Relaxed structures: P-3m1 Mg3Sb2(0001) on P-3m1 MgBe2N2(0001)

3 cells of Mg3Sb2(0001) on 7 of MgBe2N2(0001), with [1-100] along [5-4-10]; the film is strained by −1.6% and −1.6% in the plane and +1.1% along its normal. The learned potential PET-MAD placed the film on the substrate, for up to three pairs of terminations. DFT then relaxed up to 6 Å on each side of the interface, with the rest of the substrate held and the rest of the film rigid, and the same atoms of each slab alone.

The interface (56 Be, 64 Mg, 56 N and 24 Sb atoms), relaxed in r2SCAN+rVV10:
200
Lattice="-1.4686 7.6311 0 -5.8744 -5.0874 0 0 0 61.44" pbc="T T F"
Be -5.872 -1.695 6.746
Be -2.935 -1.695 6.746
Be -4.403 0.849 6.746
Be -1.466 0.849 6.746
Be -5.872 3.392 6.746
Be -2.935 3.392 6.746
Be -1.466 5.936 6.746
N -5.872 -3.391 7.094
N -4.404 -0.847 7.094
N -1.466 -0.847 7.094
N -5.872 1.697 7.094
N -2.935 1.696 7.094
N -4.404 4.24 7.094
N -1.466 4.24 7.094
Mg -4.4 -2.542 8.54
Mg -5.869 0.002 8.54
Mg -2.932 0.002 8.54
Mg -7.338 2.545 8.54
Mg -4.4 2.545 8.54
Mg -1.463 2.545 8.54
Mg -2.932 5.089 8.54
N -5.87 -1.695 9.942
N -2.933 -1.695 9.942
N -4.402 0.849 9.942
N -1.465 0.849 9.942
N -5.87 3.393 9.942
N -2.933 3.393 9.942
N -1.465 5.936 9.942
Be -5.872 -3.39 10.414
Be -4.403 -0.846 10.414
Be -1.466 -0.846 10.414
Be -5.872 1.697 10.414
Be -2.934 1.697 10.414
Be -4.403 4.241 10.414
Be -1.466 4.241 10.414
Be -5.874 -1.696 11.705
Be -2.937 -1.696 11.705
Be -4.406 0.848 11.705
Be -1.469 0.848 11.705
Be -5.874 3.392 11.705
Be -2.937 3.392 11.705
Be -1.469 5.935 11.705
N -5.874 -3.392 12.185
N -4.406 -0.848 12.185
N -1.469 -0.848 12.185
N -5.874 1.696 12.185
N -2.937 1.696 12.185
N -4.406 4.239 12.185
N -1.469 4.239 12.185
Mg -4.406 -2.544 13.582
Mg -5.874 0 13.582
Mg -2.937 0 13.582
Mg 0 0 13.582
Mg -4.406 2.544 13.582
Mg -1.469 2.544 13.582
Mg -2.937 5.087 13.582
N -5.874 -1.696 14.978
N -2.937 -1.696 14.978
N -4.406 0.848 14.978
N -1.469 0.848 14.978
N -5.874 3.392 14.978
N -2.937 3.392 14.978
N -1.469 5.935 14.978
Be -5.874 -3.392 15.457
Be -4.406 -0.848 15.457
Be -1.469 -0.848 15.457
Be -5.874 1.696 15.457
Be -2.937 1.696 15.457
Be -4.406 4.239 15.457
Be -1.469 4.239 15.457
Be -5.874 -1.696 16.759
Be -2.937 -1.696 16.759
Be -4.406 0.848 16.759
Be -1.469 0.848 16.759
Be -5.874 3.392 16.759
Be -2.937 3.392 16.759
Be -1.469 5.935 16.759
N -5.874 -3.392 17.238
N -4.406 -0.848 17.238
N -1.469 -0.848 17.238
N -5.874 1.696 17.238
N -2.937 1.696 17.238
N -4.406 4.239 17.238
N -1.469 4.239 17.238
Mg -4.406 -2.544 18.635
Mg -5.874 0 18.635
Mg -2.937 0 18.635
Mg 0 0 18.635
Mg -4.406 2.544 18.635
Mg -1.469 2.544 18.635
Mg -2.937 5.087 18.635
N -5.874 -1.696 20.032
N -2.937 -1.696 20.032
N -4.406 0.848 20.032
N -1.469 0.848 20.032
N -5.874 3.392 20.032
N -2.937 3.392 20.032
N -1.469 5.935 20.032
Be -5.874 -3.392 20.511
Be -4.406 -0.848 20.511
Be -1.469 -0.848 20.511
Be -5.874 1.696 20.511
Be -2.937 1.696 20.511
Be -4.406 4.239 20.511
Be -1.469 4.239 20.511
Be -5.874 -1.69 21.8
Be -2.936 -1.691 21.804
Be -1.465 0.837 21.804
Be -4.404 0.852 21.815
Be -5.87 3.391 21.813
Be -2.95 3.387 21.803
Be -1.476 5.932 21.806
N -5.867 -3.395 22.28
N -1.466 -0.853 22.263
N -4.409 -0.837 22.283
N -5.868 1.699 22.32
N -2.946 1.693 22.285
N -4.416 4.233 22.286
N -1.473 4.238 22.267
Mg -1.479 2.544 23.637
Mg -4.408 -2.525 23.672
Mg -5.898 -0.006 23.698
Mg -2.923 -0.006 23.684
Mg -2.949 5.077 23.666
Mg -1.476 7.615 23.698
Mg -4.396 2.544 23.753
N -2.933 -1.702 25.021
N -1.473 0.833 25.009
N -5.884 -1.69 25.057
N -2.943 3.405 25.083
N -1.481 5.923 25.105
N -4.375 0.823 25.386
N -5.911 3.404 25.398
Be -5.991 -3.339 25.479
Be -4.397 -0.944 25.504
Be -1.478 -0.862 25.452
Be -2.828 1.75 25.549
Be -1.479 4.233 25.476
Be -4.364 4.297 25.557
Be -5.935 1.631 25.665
Mg -4.802 -4.023 27.594
Mg -3.974 0.633 27.588
Sb -1.595 2.016 28.272
Sb -3.356 -1.929 28.562
Sb -6.257 1.231 28.909
Mg -2.442 4.491 29.029
Mg -1.505 -0.156 30.095
Mg -5.607 -1.665 30.308
Mg -4.614 2.541 30.806
Sb -2.546 4.291 32.058
Sb -5.506 -4.131 32.168
Sb -3.984 0.062 32.16
Mg -3.523 -2.461 33.156
Mg -6.46 0.93 33.156
Mg -2.054 1.778 33.156
Mg -5.479 -4.157 35.059
Mg -4.011 0.083 35.059
Mg -2.542 4.322 35.059
Sb -3.522 -2.462 36.095
Sb -6.459 0.93 36.095
Sb -2.053 1.778 36.095
Mg -5.97 -1.614 37.747
Mg -1.564 -0.766 37.747
Mg -4.501 2.625 37.747
Sb -5.481 -4.157 39.399
Sb -4.012 0.083 39.399
Sb -2.544 4.322 39.399
Mg -3.523 -2.461 40.434
Mg -6.46 0.93 40.434
Mg -2.054 1.778 40.434
Mg -5.479 -4.157 42.338
Mg -4.011 0.083 42.338
Mg -2.542 4.322 42.338
Sb -3.522 -2.462 43.374
Sb -6.459 0.93 43.374
Sb -2.053 1.778 43.374
Mg -5.97 -1.614 45.026
Mg -1.564 -0.766 45.026
Mg -4.501 2.625 45.026
Sb -5.481 -4.157 46.677
Sb -4.012 0.083 46.677
Sb -2.544 4.322 46.677
Mg -3.523 -2.461 47.713
Mg -6.46 0.93 47.713
Mg -2.054 1.778 47.713
Mg -5.479 -4.157 49.616
Mg -4.011 0.083 49.616
Mg -2.542 4.322 49.616
Sb -3.521 -2.462 50.649
Sb -6.458 0.929 50.649
Sb -2.053 1.777 50.649
Mg -5.973 -1.622 52.262
Mg -1.567 -0.774 52.262
Mg -4.504 2.618 52.262
Sb -5.485 -4.155 53.998
Sb -4.016 0.085 53.998
Sb -2.547 4.324 53.998
Mg -3.527 -2.459 54.792
Mg -6.464 0.933 54.792
Mg -2.059 1.781 54.792

The strained slab of P-3m1 Mg3Sb2(0001) alone (36 Mg and 24 Sb atoms), relaxed in r2SCAN+rVV10:
60
Lattice="-1.4686 7.6311 0 -5.8744 -5.0874 0 0 0 40.32" pbc="T T F"
Mg -5.523 -4.21 6.749
Mg -4.054 0.03 6.749
Mg -2.586 4.269 6.749
Sb -3.565 -2.514 7.517
Sb -6.502 0.877 7.517
Sb -2.096 1.725 7.517
Mg -6.01 -1.671 9.253
Mg -1.605 -0.824 9.253
Mg -4.542 2.568 9.253
Sb -5.522 -4.216 10.895
Sb -4.053 0.023 10.895
Sb -2.585 4.263 10.895
Mg -3.564 -2.521 11.924
Mg -6.502 0.871 11.924
Mg -2.096 1.719 11.924
Mg -5.521 -4.216 13.828
Mg -4.053 0.023 13.828
Mg -2.584 4.263 13.828
Sb -3.564 -2.521 14.864
Sb -6.501 0.87 14.864
Sb -2.095 1.718 14.864
Mg -6.011 -1.674 16.516
Mg -1.606 -0.826 16.516
Mg -4.543 2.566 16.516
Sb -5.523 -4.216 18.167
Sb -4.054 0.023 18.167
Sb -2.585 4.263 18.167
Mg -3.564 -2.521 19.203
Mg -6.502 0.871 19.203
Mg -2.096 1.719 19.203
Mg -5.521 -4.216 21.106
Mg -4.053 0.023 21.106
Mg -2.584 4.263 21.106
Sb -3.564 -2.521 22.142
Sb -6.501 0.87 22.142
Sb -2.095 1.718 22.142
Mg -6.011 -1.674 23.795
Mg -1.606 -0.826 23.795
Mg -4.543 2.566 23.795
Sb -5.523 -4.216 25.446
Sb -4.054 0.023 25.446
Sb -2.585 4.263 25.446
Mg -3.564 -2.521 26.481
Mg -6.502 0.871 26.481
Mg -2.096 1.719 26.481
Mg -5.521 -4.216 28.385
Mg -4.053 0.023 28.385
Mg -2.584 4.263 28.385
Sb -3.563 -2.522 29.418
Sb -6.5 0.869 29.418
Sb -2.094 1.717 29.418
Mg -6.014 -1.681 31.031
Mg -1.609 -0.833 31.031
Mg -4.546 2.558 31.031
Sb -5.526 -4.214 32.767
Sb -4.058 0.025 32.767
Sb -2.589 4.265 32.767
Mg -3.569 -2.518 33.561
Mg -6.506 0.873 33.561
Mg -2.1 1.721 33.561
